Relaxed structures from a DFT study of the aqueous cleavage of the Si-O bond of Si(OSiH3)(OH)2-OSiH3 (a cluster model of SiO2) by water (helped by ethylenediamine); 3 further explicit waters

They can include metastable forms and fragments. Learned potentials proposed many of the starting structures.

The reactants' complex (2 C, 24 H, 2 N, 8 O and 3 Si atoms, singlet), relaxed in B3LYP-D4 in a continuum of water:
39
pbc="F F F"
O 0.161 0.734 -1.471
Si 0.624 -0.808 -1.112
O 0.465 -1.129 0.44
O -0.292 -1.789 -2.051
Si -1.431 -1.944 -3.218
O 2.173 -1.029 -1.629
Si 3.753 -0.648 -1.423
O -2.496 1.224 -0.647
N -0.925 0.783 1.758
C -0.153 1.906 2.361
C 0.277 2.954 1.348
N 1.194 2.428 0.325
O -3.58 -1.268 -0.161
O 2.521 -0.727 2.081
O -1.578 -2.691 1.015
H 0.541 1.414 -0.805
H -0.768 -2.124 0.829
H -0.793 -2.403 -4.477
H -2.114 -0.65 -3.464
H -2.43 -2.952 -2.788
H 3.897 0.724 -0.875
H 4.399 -1.61 -0.496
H 4.428 -0.721 -2.741
H -2.9 0.328 -0.566
H -1.631 1.07 -1.085
H -1.619 1.111 1.055
H -0.316 0.064 1.257
H 0.717 1.469 2.874
H -0.791 2.385 3.115
H 0.731 3.779 1.924
H -0.611 3.363 0.84
H 1.548 3.202 -0.241
H 2.015 2.006 0.767
H -3.932 -1.808 -0.884
H -1.44 0.272 2.483
H 3.13 -1.47 1.965
H 1.767 -0.913 1.453
H -1.665 -2.708 1.979
H -2.875 -1.823 0.263

The products' complex (2 C, 24 H, 2 N, 8 O and 3 Si atoms, singlet), relaxed in B3LYP-D4 in a continuum of water:
39
pbc="F F F"
O -0.659 -0.256 2.367
Si 0.928 0.021 2.126
O 1.402 -0.624 0.697
O 1.754 -0.665 3.356
Si 2.832 -1.843 3.75
O -1.992 0.725 0.398
Si -3.607 0.768 0.35
O 1.303 1.613 2.167
N -0.206 -2.305 -0.534
C -0.185 -2.161 -1.999
C -1.088 -1.048 -2.502
N -0.75 0.288 -1.935
O -0.506 2.941 0.699
O 0.891 3.309 -1.689
O 2.065 0.842 -1.444
H 0.209 -3.203 -0.276
H 0.735 -1.274 0.23
H 2.873 -1.948 5.227
H 2.412 -3.143 3.169
H 4.18 -1.495 3.239
H -4.168 2.019 0.945
H -4.125 0.697 -1.052
H -4.23 -0.37 1.093
H 0.685 2.192 1.637
H -1.147 1.031 -2.52
H -1.168 -2.331 -0.187
H -1.252 0.101 1.617
H -0.513 -3.084 -2.508
H 0.854 -1.969 -2.312
H -2.14 -1.25 -2.254
H -1 -0.988 -3.595
H 0.275 0.451 -1.894
H -1.171 0.427 -0.96
H -1.118 2.168 0.542
H -0.068 3.111 -0.167
H 1.529 4.033 -1.6
H 1.427 2.484 -1.629
H 1.954 0.312 -0.611
H 2.784 0.428 -1.942

An intermediate (2 C, 24 H, 2 N, 8 O and 3 Si atoms, singlet), relaxed in B3LYP-D4 in a continuum of water:
39
pbc="F F F"
O -0.865 -0.751 0.598
Si -0.498 0.489 1.668
O 1.141 0.84 1.956
O -0.441 -0.634 3.018
Si -1.126 -2.07 3.339
O -0.503 1.7 0.334
Si -1.397 3.047 0.103
O -1.719 1.397 2.408
N -1.685 -0.342 -1.989
C -0.716 -0.34 -3.092
C 0.12 0.927 -3.128
N 0.979 1.082 -1.922
O 1.267 -2.467 0.272
O 2.781 -1.299 2.301
O 2.584 -1.216 -1.725
H -2.266 -1.18 -2.05
H 1.483 1.511 1.348
H -0.485 -3.201 2.618
H -0.992 -2.342 4.797
H -2.58 -2.094 3.011
H -2.853 2.77 -0.012
H -1.193 4.075 1.157
H -0.955 3.64 -1.19
H -1.98 1.041 3.268
H 1.589 1.901 -2.02
H -2.327 0.449 -2.085
H -1.117 -0.495 -0.34
H -1.202 -0.427 -4.081
H -0.058 -1.217 -2.98
H -0.519 1.819 -3.199
H 0.781 0.908 -4.006
H 1.602 0.247 -1.796
H 0.416 1.234 -1.046
H 0.459 -1.906 0.381
H 1.835 -2.198 1.031
H 2.203 -0.495 2.246
H 2.635 -1.651 3.192
H 3.475 -1.039 -1.387
H 2.126 -1.716 -0.996
